Relaxed surfaces of PbCdMg14 (P-3m1)

Miller indices refer to the conventional cell with roughly a = 3.2 Å, c = 41.4 Å. A slab's termination, or an adsorbate's site, needn't be the most stable one. Unless it was free, the lattice is the bulk crystal's, which may come from another functional.

A (0001) slab (1 Cd, 14 Mg and 1 Pb atoms), relaxed in RPBE with the first 12 atoms held:
16
Lattice="3.2952 0 0 -1.6476 2.8537 0 0 0 53.0777" pbc="T T F"
Mg 0 0 12.582
Mg 0 1.902 15.163
Mg 0 0 17.746
Mg 0 1.902 20.324
Mg 0 0 22.902
Mg 0 1.902 25.467
Cd 0 0 27.934
Mg 1.648 0.951 30.401
Mg 0 0 32.966
Mg 1.648 0.951 35.543
Mg 0 0 38.122
Mg 1.648 0.951 40.704
Pb 0 0 7.368
Mg 0 1.902 10.01
Mg 0 0 43.305
Mg 1.648 0.951 45.917

A (0001) slab with Cl added as an adsorbate (3 Cd, 1 Cl, 42 Mg and 3 Pb atoms), relaxed in RPBE with the first 42 atoms held:
49
Lattice="0 5.7074 0 -4.9427 2.8537 0 0 0 53.0777" pbc="T T F"
Pb 0 0 6.118
Pb -1.648 2.854 6.118
Pb -3.295 5.707 6.118
Mg -3.295 1.902 8.76
Mg 0 1.902 8.76
Mg -1.648 4.756 8.76
Mg 0 0 11.332
Mg -1.648 2.854 11.332
Mg -3.295 5.707 11.332
Mg -3.295 1.902 13.913
Mg 0 1.902 13.913
Mg -1.648 4.756 13.913
Mg 0 0 16.496
Mg -1.648 2.854 16.496
Mg -3.295 5.707 16.496
Mg -3.295 1.902 19.074
Mg 0 1.902 19.074
Mg -1.648 4.756 19.074
Mg 0 0 21.652
Mg -1.648 2.854 21.652
Mg -3.295 5.707 21.652
Mg -3.295 1.902 24.217
Mg 0 1.902 24.217
Mg -1.648 4.756 24.217
Cd 0 0 26.684
Cd -1.648 2.854 26.684
Cd -3.295 5.707 26.684
Mg -1.648 0.951 29.151
Mg -3.295 3.805 29.151
Mg 0 3.805 29.151
Mg 0 0 31.716
Mg -1.648 2.854 31.716
Mg -3.295 5.707 31.716
Mg -1.648 0.951 34.293
Mg -3.295 3.805 34.293
Mg 0 3.805 34.293
Mg 0 0 36.872
Mg -1.648 2.854 36.872
Mg -3.295 5.707 36.872
Mg -1.648 0.951 39.454
Mg -3.295 3.805 39.454
Mg 0 3.805 39.454
Mg -4.934 2.848 42.076
Mg -1.656 2.848 42.076
Mg -3.295 5.718 42.076
Mg -1.627 0.939 44.684
Mg -3.295 3.828 44.684
Mg -0.02 3.793 44.684
Cl -3.294 1.902 46.457

A (0001) slab with Cl added as an adsorbate (3 Cd, 1 Cl, 42 Mg and 3 Pb atoms), relaxed in RPBE with the first 42 atoms held:
49
Lattice="0 5.7074 0 -4.9427 2.8537 0 0 0 53.0777" pbc="T T F"
Pb 0 0 6.118
Pb -1.648 2.854 6.118
Pb -3.295 5.707 6.118
Mg -3.295 1.902 8.76
Mg 0 1.902 8.76
Mg -1.648 4.756 8.76
Mg 0 0 11.332
Mg -1.648 2.854 11.332
Mg -3.295 5.707 11.332
Mg -3.295 1.902 13.913
Mg 0 1.902 13.913
Mg -1.648 4.756 13.913
Mg 0 0 16.496
Mg -1.648 2.854 16.496
Mg -3.295 5.707 16.496
Mg -3.295 1.902 19.074
Mg 0 1.902 19.074
Mg -1.648 4.756 19.074
Mg 0 0 21.652
Mg -1.648 2.854 21.652
Mg -3.295 5.707 21.652
Mg -3.295 1.902 24.217
Mg 0 1.902 24.217
Mg -1.648 4.756 24.217
Cd 0 0 26.684
Cd -1.648 2.854 26.684
Cd -3.295 5.707 26.684
Mg -1.648 0.951 29.151
Mg -3.295 3.805 29.151
Mg 0 3.805 29.151
Mg 0 0 31.716
Mg -1.648 2.854 31.716
Mg -3.295 5.707 31.716
Mg -1.648 0.951 34.293
Mg -3.295 3.805 34.293
Mg 0 3.805 34.293
Mg 0 0 36.872
Mg -1.648 2.854 36.872
Mg -3.295 5.707 36.872
Mg -1.648 0.951 39.454
Mg -3.295 3.805 39.454
Mg 0 3.805 39.454
Mg -4.938 2.856 42.09
Mg -1.652 2.856 42.09
Mg -3.295 5.702 42.09
Mg -1.648 0.951 44.691
Mg -3.295 3.805 44.731
Mg 0 3.805 44.691
Cl -3.295 3.805 47.021

A (0001) slab with OH added as an adsorbate (3 Cd, 1 H, 42 Mg, 1 O and 3 Pb atoms), relaxed in RPBE with the first 42 atoms held:
50
Lattice="0 5.7074 0 -4.9427 2.8537 0 0 0 53.0777" pbc="T T F"
Pb 0 0 6.118
Pb -1.648 2.854 6.118
Pb -3.295 5.707 6.118
Mg -3.295 1.902 8.76
Mg 0 1.902 8.76
Mg -1.648 4.756 8.76
Mg 0 0 11.332
Mg -1.648 2.854 11.332
Mg -3.295 5.707 11.332
Mg -3.295 1.902 13.913
Mg 0 1.902 13.913
Mg -1.648 4.756 13.913
Mg 0 0 16.496
Mg -1.648 2.854 16.496
Mg -3.295 5.707 16.496
Mg -3.295 1.902 19.074
Mg 0 1.902 19.074
Mg -1.648 4.756 19.074
Mg 0 0 21.652
Mg -1.648 2.854 21.652
Mg -3.295 5.707 21.652
Mg -3.295 1.902 24.217
Mg 0 1.902 24.217
Mg -1.648 4.756 24.217
Cd 0 0 26.684
Cd -1.648 2.854 26.684
Cd -3.295 5.707 26.684
Mg -1.648 0.951 29.151
Mg -3.295 3.805 29.151
Mg 0 3.805 29.151
Mg 0 0 31.716
Mg -1.648 2.854 31.716
Mg -3.295 5.707 31.716
Mg -1.648 0.951 34.293
Mg -3.295 3.805 34.293
Mg 0 3.805 34.293
Mg 0 0 36.872
Mg -1.648 2.854 36.872
Mg -3.295 5.707 36.872
Mg -1.648 0.951 39.454
Mg -3.295 3.805 39.454
Mg 0 3.805 39.454
Mg 0 0 42.013
Mg -1.648 2.854 42.119
Mg -3.295 5.708 42.119
Mg -1.639 0.946 44.705
Mg -3.305 3.8 44.705
Mg 0 3.816 44.705
O 0 0 45.67
H -0.001 0 46.646

A (0001) slab with OH added as an adsorbate (3 Cd, 1 H, 42 Mg, 1 O and 3 Pb atoms), relaxed in RPBE with the first 42 atoms held:
50
Lattice="0 5.7074 0 -4.9427 2.8537 0 0 0 53.0777" pbc="T T F"
Pb 0 0 6.118
Pb -1.648 2.854 6.118
Pb -3.295 5.707 6.118
Mg -3.295 1.902 8.76
Mg 0 1.902 8.76
Mg -1.648 4.756 8.76
Mg 0 0 11.332
Mg -1.648 2.854 11.332
Mg -3.295 5.707 11.332
Mg -3.295 1.902 13.913
Mg 0 1.902 13.913
Mg -1.648 4.756 13.913
Mg 0 0 16.496
Mg -1.648 2.854 16.496
Mg -3.295 5.707 16.496
Mg -3.295 1.902 19.074
Mg 0 1.902 19.074
Mg -1.648 4.756 19.074
Mg 0 0 21.652
Mg -1.648 2.854 21.652
Mg -3.295 5.707 21.652
Mg -3.295 1.902 24.217
Mg 0 1.902 24.217
Mg -1.648 4.756 24.217
Cd 0 0 26.684
Cd -1.648 2.854 26.684
Cd -3.295 5.707 26.684
Mg -1.648 0.951 29.151
Mg -3.295 3.805 29.151
Mg 0 3.805 29.151
Mg 0 0 31.716
Mg -1.648 2.854 31.716
Mg -3.295 5.707 31.716
Mg -1.648 0.951 34.293
Mg -3.295 3.805 34.293
Mg 0 3.805 34.293
Mg 0 0 36.872
Mg -1.648 2.854 36.872
Mg -3.295 5.707 36.872
Mg -1.648 0.951 39.454
Mg -3.295 3.805 39.454
Mg 0 3.805 39.454
Mg -0.002 0.001 42.076
Mg -1.645 2.855 42.076
Mg -3.295 5.705 42.076
Mg -1.668 0.963 44.71
Mg -3.295 3.782 44.711
Mg -4.922 6.669 44.711
O -3.295 1.902 45.704
H -3.295 1.902 46.677
